Relaxed crystal structures

Fe2MnSi (F-43m), relaxed in r2SCAN:
{"group": "F-43m", "cell": {"a": 5.741}, "sites": [["Si", "4a", 0, 0, 0], ["Fe", "4b", 0.5, 0.5, 0.5], ["Fe", "4c", 0.25, 0.25, 0.25], ["Mn", "4d", 0.75, 0.75, 0.75]]}
